Relaxed surfaces of CoSn3 (Cmce)

Miller indices refer to the conventional cell with roughly a = 17.0 Å, b = 6.2 Å, c = 6.2 Å. A slab's termination, or an adsorbate's site, needn't be the most stable one. Unless it was free, the lattice is the bulk crystal's, which may come from another functional.

A (100) slab (8 Co and 24 Sn atoms), relaxed in r2SCAN:
32
Lattice="6.2646 0 0 0 6.2719 0 0 0 28.5653" pbc="T T F"
Sn 1.624 1.511 6.966
Sn 4.756 1.626 6.971
Sn 1.509 4.646 6.971
Sn 4.64 4.761 6.966
Co 0 0 8.636
Co 3.132 3.136 8.637
Sn 4.149 1.017 9.937
Sn 1.017 2.119 9.935
Sn 5.248 4.153 9.935
Sn 2.115 5.255 9.937
Co 0 0 11.346
Co 3.132 3.136 11.346
Sn 1.75 1.379 12.817
Sn 4.883 1.757 12.817
Sn 1.382 4.515 12.817
Sn 4.514 4.893 12.817
Sn 4.883 1.379 15.748
Sn 1.75 1.757 15.748
Sn 4.514 4.515 15.748
Sn 1.382 4.893 15.748
Co 3.132 0 17.219
Co 0 3.136 17.219
Sn 1.017 1.017 18.63
Sn 4.149 2.119 18.628
Sn 2.115 4.153 18.628
Sn 5.248 5.255 18.63
Co 3.132 0 19.928
Co 0 3.136 19.93
Sn 4.756 1.51 21.594
Sn 1.624 1.625 21.599
Sn 4.64 4.647 21.599
Sn 1.509 4.762 21.594

A (100) slab with Sn4 beyond the crystal's formula (16 Co and 52 Sn atoms), relaxed in r2SCAN:
68
Lattice="8.8647 0 0 0.0103 8.8647 0 0 0 34.3969" pbc="T T F"
Sn 4.437 0.003 7.867
Sn 4.439 4.43 7.869
Sn 0.007 2.181 9.734
Sn 0.013 6.684 9.736
Sn 2.196 0 9.898
Sn 6.68 0.002 9.891
Sn 2.128 4.435 9.884
Sn 6.76 4.431 9.871
Sn 4.441 2.248 9.977
Sn 4.446 6.618 9.972
Co 2.255 2.204 11.572
Co 6.629 2.202 11.57
Co 2.26 6.66 11.576
Co 6.637 6.659 11.567
Sn 0.011 2.982 12.731
Sn 0.012 5.879 12.733
Sn 7.435 0 12.824
Sn 3.002 4.432 12.818
Sn 5.882 4.43 12.802
Sn 1.459 8.863 12.833
Sn 4.44 1.433 12.869
Sn 4.452 7.431 12.863
Co 2.218 2.219 14.251
Co 6.663 2.221 14.252
Co 2.226 6.645 14.251
Co 6.668 6.643 14.252
Sn 2.422 0.004 15.746
Sn 0.006 2.036 15.701
Sn 4.441 2.43 15.746
Sn 2.025 4.431 15.736
Sn 6.86 4.437 15.716
Sn 4.439 6.435 15.743
Sn 0.018 6.834 15.699
Sn 6.459 8.862 15.726
Sn 6.65 4.227 18.647
Sn 8.67 6.653 18.648
Sn 6.652 0.221 18.65
Sn 0.202 2.226 18.658
Sn 4.232 2.22 18.677
Sn 2.221 4.621 18.692
Sn 4.642 6.66 18.667
Sn 2.219 8.687 18.695
Co 0.001 0.012 20.143
Co 4.424 0.014 20.142
Co 0.009 4.437 20.142
Co 4.429 4.436 20.142
Sn 6.652 5.224 21.524
Sn 6.65 8.091 21.531
Sn 5.209 2.227 21.591
Sn 8.089 2.224 21.576
Sn 0.778 6.659 21.561
Sn 3.657 6.657 21.57
Sn 2.215 0.777 21.662
Sn 2.216 3.675 21.662
Co 4.463 4.455 22.823
Co 8.837 4.453 22.822
Co 4.466 8.863 22.827
Co 8.842 8.862 22.818
Sn 6.646 0.038 24.422
Sn 6.651 4.409 24.417
Sn 0.098 2.222 24.51
Sn 4.332 2.226 24.522
Sn 0.03 6.657 24.496
Sn 4.412 6.655 24.503
Sn 2.22 4.476 24.66
Sn 2.224 8.837 24.659
Sn 6.651 2.226 26.525
Sn 6.655 6.654 26.527

A (100) slab with Sn2 beyond the crystal's formula (16 Co and 50 Sn atoms), relaxed in r2SCAN:
66
Lattice="8.8647 0 0 0.0103 8.8647 0 0 0 34.3969" pbc="T T F"
Sn 2.215 2.218 8.228
Sn 6.799 4.453 9.8
Sn 4.446 6.505 9.801
Sn 8.852 6.804 9.797
Sn 6.502 8.854 9.8
Sn 8.651 2.072 9.961
Sn 4.639 2.368 9.962
Sn 2.065 4.643 9.963
Sn 2.367 8.66 9.965
Co 2.212 2.218 11.4
Co 6.647 6.653 11.499
Co 6.645 2.22 11.712
Co 2.216 6.652 11.711
Sn 1.408 0.039 12.832
Sn 4.389 1.418 12.826
Sn 0.037 3.021 12.823
Sn 3.017 4.398 12.827
Sn 5.885 4.466 12.768
Sn 8.833 5.891 12.765
Sn 4.464 7.413 12.77
Sn 7.412 8.838 12.77
Co 2.214 2.219 14.218
Co 6.649 6.654 14.243
Co 6.645 2.218 14.26
Co 2.219 6.651 14.261
Sn 2.408 0.012 15.74
Sn 8.865 2.027 15.727
Sn 4.427 2.408 15.736
Sn 2.018 4.423 15.73
Sn 6.833 4.441 15.714
Sn 4.434 6.473 15.722
Sn 8.87 6.828 15.711
Sn 6.472 8.862 15.724
Sn 6.655 0.175 18.674
Sn 0.207 2.225 18.666
Sn 4.257 2.208 18.682
Sn 6.662 4.24 18.66
Sn 2.224 4.622 18.669
Sn 8.681 6.636 18.656
Sn 4.628 6.651 18.672
Sn 2.23 8.685 18.685
Co 4.445 4.43 20.136
Co 0.016 8.862 20.135
Co 0.011 4.43 20.178
Co 4.451 8.86 20.153
Sn 2.256 0.757 21.631
Sn 5.204 2.182 21.628
Sn 8.072 2.25 21.569
Sn 2.188 3.627 21.573
Sn 6.701 5.231 21.57
Sn 0.817 6.61 21.564
Sn 3.688 6.675 21.625
Sn 6.636 8.1 21.626
Co 4.444 4.428 22.684
Co 0.019 8.861 22.685
Co 4.452 8.86 22.896
Co 0.012 4.43 22.996
Sn 0.159 2.005 24.433
Sn 6.45 4.282 24.434
Sn 2.438 4.577 24.435
Sn 8.733 6.853 24.431
Sn 6.644 0.144 24.595
Sn 4.291 2.196 24.596
Sn 4.597 6.66 24.596
Sn 2.248 8.709 24.599
Sn 0.009 4.43 26.168

A (100) slab with Sn6 beyond the crystal's formula (14 Co and 48 Sn atoms), relaxed in r2SCAN:
62
Lattice="6.2719 0 0 0 12.5293 0 0 0 28.5653" pbc="T T F"
Sn 1.584 1.571 6.925
Sn 4.697 1.577 6.93
Sn 1.565 10.957 6.927
Sn 4.679 10.965 6.919
Sn 1.572 4.718 6.96
Sn 4.73 4.69 6.973
Sn 1.536 7.844 6.963
Sn 4.692 7.816 6.955
Co 6.268 0.002 8.6
Co 3.116 3.188 8.619
Co 3.149 9.345 8.613
Sn 4.144 1.044 9.904
Sn 1.012 2.13 9.908
Sn 5.229 4.21 9.928
Sn 2.059 5.257 9.926
Sn 4.206 7.274 9.921
Sn 1.035 8.322 9.919
Sn 5.253 10.402 9.902
Sn 2.122 11.489 9.901
Co 6.269 0.003 11.32
Co 6.268 6.266 11.339
Co 3.135 3.11 11.365
Co 3.129 9.422 11.358
Sn 1.694 1.431 12.814
Sn 4.848 1.705 12.812
Sn 1.428 4.56 12.822
Sn 4.544 4.837 12.826
Sn 1.724 7.697 12.815
Sn 4.846 7.976 12.814
Sn 1.407 10.823 12.804
Sn 4.565 11.101 12.805
Sn 4.575 1.702 15.75
Sn 4.546 7.965 15.749
Sn 1.722 10.828 15.738
Sn 4.839 11.102 15.742
Sn 1.422 1.43 15.751
Sn 1.701 4.564 15.76
Sn 4.859 4.84 15.76
Sn 1.424 7.688 15.75
Co 3.133 0.024 17.199
Co 0 3.132 17.244
Co 3.14 6.242 17.207
Co 0 9.397 17.225
Sn 5.233 7.342 18.645
Sn 2.062 8.39 18.644
Sn 4.21 10.407 18.638
Sn 1.039 11.454 18.636
Sn 5.256 1.004 18.656
Sn 2.124 2.091 18.66
Sn 4.147 4.174 18.663
Sn 1.015 5.261 18.663
Co 3.153 12.475 19.945
Co 0 3.132 19.964
Co 3.119 6.319 19.951
Sn 1.571 1.557 21.634
Sn 4.683 1.564 21.639
Sn 1.59 4.698 21.646
Sn 4.704 4.706 21.637
Sn 1.575 7.847 21.61
Sn 4.732 7.82 21.601
Sn 4.696 10.946 21.604
Sn 1.538 10.973 21.591

A (100) slab with Sn10 beyond the crystal's formula (10 Co and 40 Sn atoms), relaxed in r2SCAN:
50
Lattice="6.2646 0 0 0 12.5439 0 0 0 28.7677" pbc="T T F"
Sn 1.577 4.689 8.512
Sn 4.717 4.697 8.517
Sn 1.548 7.847 8.517
Sn 4.688 7.855 8.512
Sn 1.617 1.604 8.556
Sn 4.645 1.618 8.57
Sn 1.62 10.926 8.57
Sn 4.648 10.94 8.556
Co 0 0 9.929
Sn 1.482 4.76 11.445
Sn 4.782 7.784 11.445
Sn 1.613 1.599 11.523
Sn 4.652 4.632 11.451
Sn 1.613 7.911 11.451
Sn 4.652 10.945 11.523
Sn 4.744 1.496 11.553
Sn 1.521 11.048 11.553
Co 6.263 3.148 13.044
Co 3.132 6.272 12.97
Co 0.002 9.396 13.044
Co 3.132 0 13.096
Sn 2.123 4.16 14.336
Sn 5.246 5.258 14.347
Sn 1.018 7.286 14.347
Sn 4.142 8.384 14.336
Sn 1.018 1.014 14.417
Sn 4.141 2.113 14.427
Sn 2.123 10.431 14.427
Sn 5.246 11.53 14.417
Co 0.001 3.124 15.72
Co 3.132 6.272 15.668
Co 6.264 9.42 15.72
Co 3.132 0 15.793
Sn 4.65 4.673 17.241
Sn 1.519 4.776 17.21
Sn 4.746 7.767 17.21
Sn 1.615 7.871 17.241
Sn 4.782 1.511 17.318
Sn 1.613 1.64 17.313
Sn 4.652 10.904 17.313
Sn 1.482 11.033 17.318
Co 0 6.272 18.836
Sn 1.549 1.576 20.247
Sn 1.62 4.654 20.193
Sn 4.648 4.667 20.208
Sn 1.617 7.877 20.208
Sn 4.644 7.89 20.193
Sn 4.716 10.968 20.247
Sn 4.688 1.582 20.251
Sn 1.576 10.961 20.251

A (100) slab with Sn8 beyond the crystal's formula (4 Co and 20 Sn atoms), relaxed in r2SCAN:
24
Lattice="6.2646 0 0 0 6.2719 0 0 0 25.7964" pbc="T T F"
Sn 1.555 1.556 7.086
Sn 4.686 1.578 7.086
Sn 1.579 4.694 7.086
Sn 4.71 4.715 7.086
Sn 4.768 1.498 10.02
Sn 1.636 1.639 10.02
Sn 4.629 4.633 10.02
Sn 1.497 4.774 10.02
Co 3.132 0 11.563
Co 0 3.136 11.564
Sn 1.01 1.011 12.898
Sn 4.142 2.125 12.899
Sn 2.123 4.147 12.899
Sn 5.255 5.261 12.898
Co 3.132 0 14.232
Co 0 3.136 14.233
Sn 4.768 1.497 15.777
Sn 1.636 1.638 15.776
Sn 4.629 4.634 15.776
Sn 1.497 4.775 15.777
Sn 1.554 1.558 18.71
Sn 4.687 1.58 18.711
Sn 1.578 4.692 18.711
Sn 4.711 4.714 18.71

A (100) slab with Sn4 beyond the crystal's formula (4 Co and 16 Sn atoms), relaxed in r2SCAN:
20
Lattice="6.2646 0 0 0 6.2719 0 0 0 22.8805" pbc="T T F"
Sn 1.45 1.451 7.043
Sn 4.583 1.685 7.043
Sn 1.682 4.587 7.043
Sn 4.814 4.821 7.043
Co 3.132 0 8.679
Co 0 3.136 8.679
Sn 5.081 1.204 9.98
Sn 1.949 1.933 9.98
Sn 4.316 4.339 9.98
Sn 1.183 5.068 9.98
Sn 1.949 1.203 12.9
Sn 5.081 1.932 12.9
Sn 1.183 4.339 12.9
Sn 4.316 5.069 12.9
Co 0 0 14.201
Co 3.132 3.136 14.201
Sn 4.583 1.451 15.838
Sn 1.45 1.685 15.837
Sn 4.814 4.587 15.837
Sn 1.682 4.821 15.838

A (100) slab with Sn18 beyond the crystal's formula (8 Co and 42 Sn atoms), relaxed in r2SCAN:
50
Lattice="8.8647 0 0 0.0103 8.8647 0 0 0 31.4811" pbc="T T F"
Sn 6.647 6.64 8.23
Sn 2.189 0.04 9.917
Sn 0.041 2.236 9.918
Sn 4.388 2.189 9.916
Sn 2.239 4.385 9.917
Sn 6.666 0.228 9.952
Sn 6.63 4.192 9.953
Sn 0.236 6.631 9.952
Sn 4.199 6.66 9.954
Sn 2.333 0.004 12.844
Sn 0.004 2.096 12.844
Sn 4.43 2.335 12.843
Sn 2.099 4.428 12.844
Sn 6.776 4.449 12.867
Sn 4.453 6.525 12.868
Sn 8.856 6.772 12.867
Sn 6.531 8.85 12.867
Co 2.218 2.216 14.375
Co 6.649 2.217 14.384
Co 2.222 6.649 14.384
Co 6.655 6.649 14.422
Sn 4.44 1.428 15.723
Sn 8.861 3.004 15.723
Sn 3.008 4.439 15.723
Sn 1.438 8.858 15.724
Sn 7.435 0.007 15.754
Sn 5.865 4.426 15.754
Sn 0.012 5.861 15.754
Sn 4.433 7.436 15.755
Co 2.219 2.217 17.056
Co 6.65 2.217 17.093
Co 2.223 6.649 17.093
Co 6.656 6.649 17.102
Sn 2.341 0.016 18.611
Sn 0.018 2.092 18.611
Sn 4.42 2.338 18.61
Sn 2.098 4.417 18.61
Sn 6.774 4.437 18.634
Sn 4.444 6.529 18.634
Sn 8.869 6.767 18.633
Sn 6.54 8.861 18.634
Sn 4.675 2.199 21.523
Sn 8.635 2.228 21.525
Sn 2.244 4.665 21.524
Sn 2.207 8.626 21.524
Sn 6.634 4.473 21.56
Sn 8.832 6.622 21.56
Sn 4.486 6.669 21.562
Sn 6.684 8.818 21.561
Sn 2.225 2.213 23.244

A (100) slab with Sn10 beyond the crystal's formula (4 Co and 22 Sn atoms), relaxed in r2SCAN:
26
Lattice="6.2646 0 0 0 6.2719 0 0 0 31.4811" pbc="T T F"
Sn 0.008 3.127 8.133
Sn 1.665 1.433 9.959
Sn 4.579 1.467 9.958
Sn 1.698 4.789 9.958
Sn 4.613 4.823 9.957
Sn 4.872 1.417 12.867
Sn 1.712 1.733 12.868
Sn 4.558 4.53 12.867
Sn 1.402 4.841 12.868
Co 0.001 3.132 14.398
Co 3.134 6.269 14.365
Sn 1.023 0.997 15.737
Sn 4.133 2.11 15.735
Sn 2.134 4.155 15.738
Sn 5.244 5.267 15.736
Co 0.001 3.133 17.076
Co 3.133 6.268 17.108
Sn 4.868 1.422 18.604
Sn 1.712 1.737 18.606
Sn 4.557 4.533 18.606
Sn 1.397 4.847 18.606
Sn 1.658 1.442 21.515
Sn 4.573 1.476 21.514
Sn 1.693 4.798 21.515
Sn 4.607 4.832 21.515
Sn 0 3.138 23.34
